Relaxed structures: Pm-3m ScPt3(100) on Fm-3m SrO(100)

4 cells of ScPt3(100) on 5 of SrO(100), with [001] along [01-3]; the film is strained by +2.4% and +2.4% in the plane and −2.3% along its normal. The learned potential PET-MAD placed the film on the substrate, for up to three pairs of terminations. DFT then relaxed up to 6 Å on each side of the interface, with the rest of the substrate held and the rest of the film rigid, and the same atoms of each slab alone.

The interface (35 O, 36 Pt, 12 Sc and 35 Sr atoms), relaxed in r2SCAN+rVV10:
118
Lattice="3.6408 7.2816 0 -7.2816 3.6408 0 0 0 40.96" pbc="T T F"
Sr 0 0 6.607
Sr -3.641 3.641 6.607
Sr 0 3.641 6.607
Sr -3.641 7.282 6.607
Sr 0 7.282 6.607
O -1.821 1.816 6.678
O -5.462 5.457 6.678
O -1.822 5.457 6.678
O 1.819 5.457 6.678
O -1.822 9.098 6.678
O -0.001 0.001 9.159
Sr -1.82 1.822 9.157
O -3.642 3.642 9.159
O -0.001 3.642 9.159
Sr -5.461 5.463 9.157
Sr -1.82 5.463 9.157
Sr 1.821 5.463 9.157
O -3.642 7.283 9.159
O -0.001 7.283 9.159
Sr -1.82 9.104 9.157
Sr 0 0 11.739
O -1.82 1.82 11.739
Sr -3.641 3.641 11.739
Sr 0 3.641 11.739
O -5.461 5.461 11.739
O -1.82 5.461 11.739
O 1.82 5.461 11.739
Sr -3.641 7.282 11.739
Sr 0 7.282 11.739
O -1.82 9.102 11.739
O 0 0 14.313
Sr -1.82 1.82 14.313
O -3.641 3.641 14.313
O 0 3.641 14.313
Sr -5.461 5.461 14.313
Sr -1.82 5.461 14.313
Sr 1.82 5.461 14.313
O -3.641 7.282 14.313
O 0 7.282 14.313
Sr -1.82 9.102 14.313
Sr 0 0 16.888
O -1.82 1.82 16.888
Sr -3.641 3.641 16.888
Sr 0 3.641 16.888
O -5.461 5.461 16.888
O -1.82 5.461 16.888
O 1.82 5.461 16.888
Sr -3.641 7.282 16.888
Sr 0 7.282 16.888
O -1.82 9.102 16.888
Sr -1.827 1.822 19.448
O 0.017 3.607 19.448
Sr 1.827 5.449 19.422
Sr -1.828 5.457 19.434
O -0.013 7.294 19.44
O -7.239 3.643 19.485
O -3.682 3.647 19.489
Sr -5.467 5.45 19.477
O -3.643 7.272 19.471
Sr -1.808 9.107 19.491
O 1.852 5.412 21.81
O -1.842 5.483 21.831
O -1.82 1.791 21.866
Sr -0.074 3.652 22.029
Sr 0.08 7.206 21.994
Sr -3.66 7.271 22.046
Sr 3.573 7.259 22.086
O -1.759 9.172 22.111
Sr -3.576 3.676 22.15
O -5.503 5.433 22.288
Pt -1.678 9.088 24.219
Pt -5.882 5.421 24.481
Pt -1.423 0.732 24.772
Pt -3.063 6.108 24.825
Pt -4.235 8.85 24.761
Pt -2.145 3.468 24.862
Pt 0.482 4.366 24.891
Pt -0.406 6.894 24.904
Sc -6.704 3.421 26.401
Sc -3.207 1.638 26.539
Pt -0.284 2.425 26.619
Pt -4.092 4.308 26.558
Sc -4.934 7.002 26.604
Pt -2.239 8.033 26.618
Sc -1.331 5.194 26.729
Pt 1.441 6.187 26.696
Pt -1.289 0.69 28.537
Pt -4.956 2.523 28.505
Pt -2.223 3.38 28.526
Pt -5.838 5.209 28.534
Pt -0.4 7.088 28.547
Pt -4.023 8.896 28.538
Pt 0.536 4.311 28.552
Pt -3.136 6.156 28.563
Sc -3.126 1.594 30.453
Pt -0.39 2.506 30.455
Sc -6.766 3.414 30.453
Pt -4.031 4.326 30.455
Sc -1.305 5.235 30.453
Pt 1.43 6.147 30.455
Sc -4.946 7.055 30.453
Pt -2.211 7.967 30.455
Pt -1.302 0.69 32.411
Pt -4.943 2.51 32.411
Pt -2.213 3.416 32.41
Pt 0.518 4.33 32.411
Pt -5.854 5.237 32.41
Pt -3.123 6.151 32.411
Pt -0.393 7.057 32.41
Pt -4.033 8.877 32.41
Sc -3.126 1.596 34.337
Pt -0.393 2.51 34.291
Sc -6.767 3.417 34.337
Pt -4.034 4.33 34.291
Sc -1.306 5.237 34.337
Pt 1.428 6.151 34.291
Sc -4.946 7.058 34.337
Pt -2.213 7.971 34.291

The strained slab of Pm-3m ScPt3(100) alone (36 Pt and 12 Sc atoms), relaxed in r2SCAN+rVV10:
48
Lattice="3.6408 7.2816 0 -7.2816 3.6408 0 0 0 23.04" pbc="T T F"
Pt -1.309 0.666 6.756
Pt -4.95 2.486 6.756
Pt -2.219 3.396 6.756
Pt 0.511 4.307 6.756
Pt -5.86 5.217 6.756
Pt -3.13 6.127 6.756
Pt -0.399 7.037 6.756
Pt -4.04 8.858 6.756
Sc -3.13 1.576 8.518
Sc -6.771 3.396 8.518
Sc -1.31 5.216 8.518
Sc -4.95 7.037 8.518
Pt -0.399 2.486 8.594
Pt -4.04 4.306 8.594
Pt 1.422 6.127 8.594
Pt -2.219 7.947 8.594
Pt -1.309 0.666 10.498
Pt -4.95 2.487 10.497
Pt -2.219 3.396 10.497
Pt 0.511 4.307 10.498
Pt -5.86 5.216 10.497
Pt -3.129 6.127 10.497
Pt -0.399 7.037 10.497
Pt -4.039 8.857 10.497
Sc -3.132 1.575 12.413
Pt -0.396 2.487 12.416
Sc -6.773 3.395 12.413
Pt -4.037 4.307 12.416
Sc -1.311 5.216 12.413
Pt 1.424 6.128 12.416
Sc -4.952 7.036 12.413
Pt -2.217 7.948 12.416
Pt -1.309 0.67 14.371
Pt -4.949 2.491 14.371
Pt -2.219 3.397 14.37
Pt 0.512 4.311 14.371
Pt -5.86 5.218 14.37
Pt -3.129 6.132 14.371
Pt -0.399 7.038 14.37
Pt -4.039 8.858 14.37
Sc -3.132 1.577 16.298
Pt -0.399 2.491 16.251
Sc -6.773 3.398 16.298
Pt -4.04 4.311 16.251
Sc -1.312 5.218 16.298
Pt 1.421 6.131 16.251
Sc -4.953 7.038 16.298
Pt -2.22 7.952 16.251

The interface (35 O, 36 Pt, 12 Sc and 35 Sr atoms), relaxed in r2SCAN+rVV10:
118
Lattice="3.6408 7.2816 0 -7.2816 3.6408 0 0 0 40.96" pbc="T T F"
Sr 0 0 6.742
Sr -3.641 3.641 6.742
Sr 0 3.641 6.742
Sr -3.641 7.282 6.742
Sr 0 7.282 6.742
O -1.821 1.816 6.812
O -5.462 5.457 6.812
O -1.822 5.457 6.812
O 1.819 5.457 6.812
O -1.822 9.098 6.812
O -0.001 0.001 9.293
Sr -1.82 1.822 9.291
O -3.642 3.642 9.293
O -0.001 3.642 9.293
Sr -5.461 5.463 9.291
Sr -1.82 5.463 9.291
Sr 1.821 5.463 9.291
O -3.642 7.283 9.293
O -0.001 7.283 9.293
Sr -1.82 9.104 9.291
Sr 0 0 11.873
O -1.82 1.82 11.873
Sr -3.641 3.641 11.873
Sr 0 3.641 11.873
O -5.461 5.461 11.873
O -1.82 5.461 11.873
O 1.82 5.461 11.873
Sr -3.641 7.282 11.873
Sr 0 7.282 11.873
O -1.82 9.102 11.873
O 0 0 14.447
Sr -1.82 1.82 14.447
O -3.641 3.641 14.447
O 0 3.641 14.447
Sr -5.461 5.461 14.447
Sr -1.82 5.461 14.447
Sr 1.82 5.461 14.447
O -3.641 7.282 14.447
O 0 7.282 14.447
Sr -1.82 9.102 14.447
Sr 0 0 17.022
O -1.82 1.82 17.022
Sr -3.641 3.641 17.022
Sr 0 3.641 17.022
O -5.461 5.461 17.022
O -1.82 5.461 17.022
O 1.82 5.461 17.022
Sr -3.641 7.282 17.022
Sr 0 7.282 17.022
O -1.82 9.102 17.022
Sr -1.821 1.819 19.544
O -3.641 7.28 19.541
O -3.715 3.613 19.583
O -7.208 3.664 19.583
O -0.026 3.713 19.583
Sr -1.891 5.445 19.597
Sr -5.476 5.53 19.598
Sr 1.891 5.474 19.597
O 0.025 7.206 19.583
Sr -1.806 9.03 19.597
O -1.821 1.817 21.975
Sr -3.81 3.332 22.136
Sr -0.305 3.805 22.136
Sr -7.115 3.942 22.136
Sr 0.305 7.11 22.135
Sr -3.641 7.277 22.193
O -2.303 5.164 22.324
O 2.301 5.748 22.323
O -5.754 5.938 22.322
O -1.529 8.615 22.325
Pt -1.818 1.815 24.325
Sc 1.203 2.544 24.481
Sc -2.551 4.84 24.481
Sc 2.549 6.071 24.481
Sc -1.206 8.366 24.481
Pt -5.462 3.635 24.817
Pt -0.001 5.455 24.817
Pt -3.642 7.276 25.033
Pt -0.096 0.904 26.432
Pt -3.547 2.724 26.431
Pt -0.912 3.54 26.432
Pt 0.909 7.371 26.431
Pt 1.754 4.521 26.639
Pt -4.528 5.39 26.639
Pt -1.756 6.389 26.639
Pt -2.756 9.161 26.639
Pt -1.822 1.814 28.455
Sc 0.876 2.691 28.491
Pt -5.463 3.635 28.495
Sc -2.698 4.511 28.491
Pt -0.001 5.455 28.495
Sc 2.696 6.399 28.491
Pt -3.642 7.275 28.514
Sc -0.878 8.219 28.491
Pt -0.002 0.904 30.404
Pt -3.642 2.724 30.404
Pt -0.912 3.634 30.405
Pt 1.819 4.545 30.404
Pt -4.553 5.454 30.405
Pt -1.822 6.365 30.404
Pt 0.909 7.275 30.405
Pt -2.732 9.095 30.405
Pt -1.822 1.813 32.319
Pt -5.463 3.634 32.319
Pt -0.002 5.454 32.319
Pt -3.643 7.274 32.319
Sc 0.912 2.726 32.386
Sc -2.728 4.546 32.386
Sc 2.733 6.367 32.386
Sc -0.908 8.187 32.386
Pt 0 0.906 34.171
Pt -3.641 2.727 34.171
Pt -0.91 3.635 34.172
Pt 1.82 4.547 34.171
Pt -4.551 5.455 34.172
Pt -1.821 6.367 34.171
Pt 0.91 7.275 34.172
Pt -2.731 9.096 34.172

The strained slab of Pm-3m ScPt3(100) alone (36 Pt and 12 Sc atoms), relaxed in r2SCAN+rVV10:
48
Lattice="3.6408 7.2816 0 -7.2816 3.6408 0 0 0 23.04" pbc="T T F"
Pt -1.823 1.809 6.82
Sc 0.907 2.718 6.801
Pt -5.464 3.63 6.82
Sc -2.735 4.539 6.8
Pt -0.003 5.45 6.82
Sc 2.726 6.359 6.801
Pt -3.643 7.269 6.82
Sc -0.914 8.18 6.801
Pt -0.003 0.898 8.668
Pt -3.644 2.719 8.668
Pt -0.913 3.629 8.668
Pt 1.817 4.539 8.667
Pt -4.554 5.45 8.668
Pt -1.823 6.36 8.668
Pt 0.907 7.27 8.668
Pt -2.734 9.09 8.667
Pt -1.824 1.809 10.6
Sc 0.907 2.719 10.624
Pt -5.465 3.629 10.6
Sc -2.734 4.539 10.624
Pt -0.003 5.449 10.6
Sc 2.727 6.36 10.624
Pt -3.644 7.27 10.6
Sc -0.913 8.18 10.624
Pt -0.003 0.899 12.526
Pt -3.644 2.719 12.526
Pt -0.914 3.629 12.527
Pt 1.817 4.539 12.526
Pt -4.554 5.449 12.527
Pt -1.824 6.36 12.526
Pt 0.907 7.269 12.527
Pt -2.734 9.09 12.527
Pt -1.824 1.808 14.442
Pt -5.465 3.628 14.442
Pt -0.004 5.449 14.442
Pt -3.644 7.269 14.442
Sc 0.911 2.721 14.508
Sc -2.73 4.541 14.508
Sc 2.731 6.362 14.508
Sc -0.91 8.182 14.508
Pt -0.002 0.901 16.294
Pt -3.643 2.721 16.294
Pt -0.912 3.629 16.295
Pt 1.818 4.542 16.294
Pt -4.553 5.449 16.295
Pt -1.823 6.362 16.294
Pt 0.908 7.27 16.295
Pt -2.732 9.09 16.295
